Relaxed structures: I-42d CuGaSe2(110) on F-43m NbRuSb(110)

2 cells of CuGaSe2(110) on 3 of NbRuSb(110), with [1-10] along [1-1-2]; the film is strained by −3.5% and −4.8% in the plane and +3.5% along its normal. The learned potential PET-MAD placed the film on the substrate, for up to three pairs of terminations. DFT then relaxed up to 6 Å on each side of the interface, with the rest of the substrate held and the rest of the film rigid, and the same atoms of each slab alone.

The interface (24 Cu, 24 Ga, 33 Nb, 33 Ru, 33 Sb and 48 Se atoms), relaxed in r2SCAN+rVV10:
195
Lattice="4.3486 6.1499 0 -8.6973 6.1499 0 0 0 60.48" pbc="T T F"
Sb -4.35 3.187 6.764
Sb -0.001 3.187 6.764
Sb -4.35 9.337 6.764
Nb 0 0.055 7.052
Ru -2.171 1.536 7.074
Nb -4.349 6.205 7.052
Nb 0 6.205 7.052
Ru -6.52 7.686 7.074
Ru -2.171 7.686 7.074
Nb -2.174 3.064 9.02
Nb -6.523 9.214 9.02
Nb -2.174 9.214 9.02
Ru -4.349 4.665 9.079
Ru 0 4.665 9.079
Sb -6.522 6.14 9.145
Sb -2.174 6.14 9.145
Sb 2.175 6.14 9.145
Ru -4.349 10.815 9.079
Sb -4.349 3.084 11.238
Sb 0 3.084 11.238
Sb -4.349 9.234 11.238
Nb 0 0.014 11.282
Ru -2.175 1.543 11.282
Nb -4.348 6.164 11.282
Nb 0 6.164 11.282
Ru -6.524 7.693 11.282
Ru -2.175 7.693 11.282
Nb -2.174 3.075 13.429
Nb 2.174 3.075 13.429
Ru -4.349 4.612 13.429
Ru 0 4.612 13.429
Sb -6.523 6.15 13.429
Sb -2.174 6.15 13.429
Sb 2.174 6.15 13.429
Nb -2.174 9.225 13.429
Ru -4.349 10.762 13.429
Nb 0 0 15.604
Ru -2.174 1.538 15.604
Sb -4.349 3.075 15.604
Sb 0 3.075 15.604
Nb -4.349 6.15 15.604
Nb 0 6.15 15.604
Ru -6.523 7.687 15.604
Ru -2.174 7.687 15.604
Sb -4.349 9.225 15.604
Nb -2.174 3.075 17.778
Nb 2.174 3.075 17.778
Ru -4.349 4.612 17.778
Ru 0 4.612 17.778
Sb -6.523 6.15 17.778
Sb -2.174 6.15 17.778
Sb 2.174 6.15 17.778
Nb -2.174 9.225 17.778
Ru -4.349 10.762 17.778
Nb 0 0 19.952
Ru -2.174 1.538 19.952
Sb -4.349 3.075 19.952
Sb 0 3.075 19.952
Nb -4.349 6.15 19.952
Nb 0 6.15 19.952
Ru -6.523 7.687 19.952
Ru -2.174 7.687 19.952
Sb -4.349 9.225 19.952
Nb -2.174 3.075 22.127
Nb 2.174 3.075 22.127
Ru -4.349 4.612 22.127
Ru 0 4.612 22.127
Sb -6.523 6.15 22.127
Sb -2.174 6.15 22.127
Sb 2.174 6.15 22.127
Nb -2.174 9.225 22.127
Ru -4.349 10.762 22.127
Sb -0.026 3.079 24.304
Nb -4.351 6.142 24.278
Nb 0.019 6.143 24.303
Nb 4.334 6.156 24.294
Ru -6.534 7.703 24.279
Ru -2.177 7.691 24.277
Ru 2.174 7.671 24.332
Sb -4.348 9.234 24.299
Sb 0.017 9.21 24.295
Nb 2.146 3.087 26.44
Sb -6.52 6.133 26.41
Sb -2.181 6.116 26.392
Ru -4.353 4.571 26.471
Ru 0.008 4.609 26.486
Sb 2.167 6.183 26.55
Nb -2.156 9.207 26.459
Ru -4.364 10.804 26.476
Nb -2.15 3.056 26.584
Sb -4.353 9.131 28.435
Ru -6.488 7.624 28.542
Ru -2.238 7.61 28.539
Nb -4.42 6.022 28.575
Nb 0.067 0.098 28.658
Sb 0.149 3.125 28.717
Nb -0.018 6.165 28.674
Sb -0.112 9.22 28.732
Ru -2.049 1.537 28.787
Se -2.21 5.439 29.872
Se -3.656 10.777 30.582
Cu -5.419 4.573 30.653
Cu 0.71 4.366 30.845
Se 1.169 6.657 30.895
Se -5.561 6.99 30.87
Ga -3.089 7.635 30.886
Ga -1.343 2.595 31.06
Ga -2.213 4.445 32.604
Cu -0.018 7.603 32.75
Se -4.58 3.81 32.766
Se 1.904 3.802 32.835
Ga -4.694 11.101 32.812
Se -0.224 1.137 32.854
Cu -6.596 7.586 32.939
Se -2.254 6.886 33.012
Ga -5.596 4.569 34.835
Se -3.564 10.106 34.763
Cu -1.192 1.606 34.941
Se -1.375 3.93 34.897
Ga 0.871 4.61 34.906
Se -5.558 6.952 34.92
Se 0.937 6.987 34.885
Cu -3.345 7.762 34.905
Se -0.23 0.791 36.915
Se -4.547 3.909 36.93
Se 1.976 3.909 36.93
Cu -2.298 4.592 36.921
Se -2.404 6.941 36.915
Ga -6.678 7.688 36.922
Ga -0.155 7.688 36.922
Cu -4.473 10.742 36.921
Ga -1.244 1.539 38.969
Se -1.287 3.909 38.96
Cu -5.561 4.588 38.967
Cu 0.962 4.588 38.967
Se -5.666 6.939 38.977
Se 0.857 6.939 38.977
Ga -3.418 7.688 38.969
Se -3.461 10.059 38.96
Se -0.199 0.834 41.023
Se -4.578 3.866 41.008
Se 1.945 3.866 41.008
Ga -2.33 4.613 41.015
Se -2.373 6.984 41.023
Cu -6.647 7.667 41.014
Cu -0.124 7.667 41.014
Ga -4.504 10.763 41.015
Cu -1.212 1.513 43.06
Se -1.318 3.864 43.07
Ga -5.592 4.614 43.062
Ga 0.931 4.614 43.062
Se -5.635 6.984 43.053
Se 0.888 6.984 43.053
Cu -3.386 7.663 43.06
Se -3.492 10.014 43.07
Se -0.23 0.791 45.101
Se -4.547 3.909 45.116
Se 1.976 3.909 45.116
Cu -2.298 4.592 45.107
Se -2.404 6.941 45.101
Ga -6.678 7.688 45.108
Ga -0.155 7.688 45.108
Cu -4.473 10.742 45.107
Se -1.287 3.909 47.146
Se -3.461 10.059 47.146
Ga -1.244 1.539 47.155
Cu -5.561 4.588 47.153
Cu 0.962 4.588 47.153
Se -5.666 6.939 47.163
Se 0.857 6.939 47.163
Ga -3.418 7.688 47.155
Se -4.605 3.891 49.194
Se 1.918 3.891 49.194
Ga -2.346 4.595 49.18
Cu -6.673 7.681 49.167
Cu -0.15 7.681 49.167
Ga -4.52 10.745 49.18
Se -0.227 0.823 49.254
Se -2.401 6.973 49.254
Se -1.299 3.791 51.177
Ga -5.622 4.71 51.242
Ga 0.901 4.71 51.242
Se -5.579 7.079 51.193
Se 0.944 7.079 51.193
Se -3.473 9.941 51.177
Cu -0.996 1.382 51.528
Cu -3.17 7.532 51.528
Cu -2.653 4.945 52.642
Cu -4.828 11.094 52.642
Ga -7.207 7.888 52.727
Ga -0.684 7.888 52.727
Se -4.706 3.997 53.328
Se 1.816 3.997 53.328
Se -0.319 0.801 53.749
Se -2.493 6.951 53.749

The strained slab of I-42d CuGaSe2(110) alone (24 Cu, 24 Ga and 48 Se atoms), relaxed in r2SCAN+rVV10:
96
Lattice="4.3486 6.1499 0 -8.6973 6.1499 0 0 0 38.4" pbc="T T F"
Se -5.763 6.982 7.479
Se 0.761 6.982 7.478
Se -1.44 4.025 7.901
Se -3.616 10.174 7.901
Ga -1.78 1.766 8.514
Ga -3.956 7.916 8.515
Cu -5.928 4.986 8.592
Cu 0.596 4.988 8.593
Cu -6.442 7.577 9.689
Cu 0.082 7.577 9.687
Se -0.138 0.974 10.047
Ga -2.362 4.747 9.989
Se -2.312 7.124 10.046
Ga -4.537 10.896 9.989
Se -4.571 3.828 10.054
Se 1.952 3.829 10.054
Se -1.363 3.93 12.046
Se -5.678 7.015 11.98
Se 0.844 7.016 11.98
Se -3.537 10.08 12.046
Cu -1.255 1.574 12.063
Ga -5.623 4.634 12.058
Ga 0.899 4.635 12.058
Cu -3.428 7.724 12.063
Se -0.249 0.834 14.077
Se -4.566 3.951 14.093
Se 1.957 3.951 14.093
Cu -2.317 4.635 14.084
Se -2.423 6.984 14.077
Ga -6.697 7.73 14.085
Ga -0.174 7.73 14.085
Cu -4.492 10.784 14.084
Ga -1.263 1.581 16.132
Se -1.306 3.951 16.123
Cu -5.58 4.63 16.13
Cu 0.943 4.63 16.13
Se -5.685 6.981 16.139
Se 0.838 6.981 16.139
Ga -3.437 7.731 16.132
Se -3.48 10.101 16.123
Se -0.218 0.876 18.186
Se -4.597 3.909 18.17
Se 1.926 3.909 18.17
Ga -2.349 4.655 18.178
Se -2.392 7.026 18.186
Cu -6.666 7.71 18.177
Cu -0.143 7.71 18.177
Ga -4.523 10.805 18.178
Cu -1.231 1.555 20.223
Se -1.336 3.907 20.232
Ga -5.611 4.656 20.225
Ga 0.912 4.656 20.225
Se -5.654 7.026 20.216
Se 0.869 7.026 20.216
Cu -3.405 7.705 20.223
Se -3.511 10.056 20.232
Se -0.249 0.834 22.263
Se -4.566 3.951 22.279
Se 1.957 3.951 22.279
Cu -2.317 4.635 22.27
Se -2.423 6.984 22.263
Ga -6.697 7.73 22.271
Ga -0.174 7.73 22.271
Cu -4.492 10.784 22.27
Ga -1.263 1.581 24.318
Se -1.306 3.951 24.309
Cu -5.58 4.63 24.316
Cu 0.943 4.63 24.316
Se -5.685 6.981 24.325
Se 0.838 6.981 24.325
Ga -3.437 7.731 24.318
Se -3.48 10.101 24.309
Ga -2.365 4.638 26.342
Cu -6.692 7.724 26.329
Cu -0.169 7.724 26.329
Ga -4.539 10.787 26.342
Se -0.246 0.866 26.416
Se -4.623 3.933 26.356
Se 1.899 3.933 26.356
Se -2.42 7.015 26.416
Se -1.318 3.833 28.34
Se -3.492 9.983 28.34
Ga -5.641 4.752 28.404
Ga 0.882 4.752 28.404
Se -5.598 7.121 28.356
Se 0.925 7.121 28.356
Cu -1.015 1.424 28.69
Cu -3.189 7.574 28.69
Cu -2.672 4.987 29.805
Cu -4.847 11.137 29.805
Ga -7.226 7.931 29.89
Ga -0.703 7.931 29.89
Se -4.725 4.039 30.491
Se 1.798 4.04 30.491
Se -0.338 0.844 30.912
Se -2.512 6.993 30.912
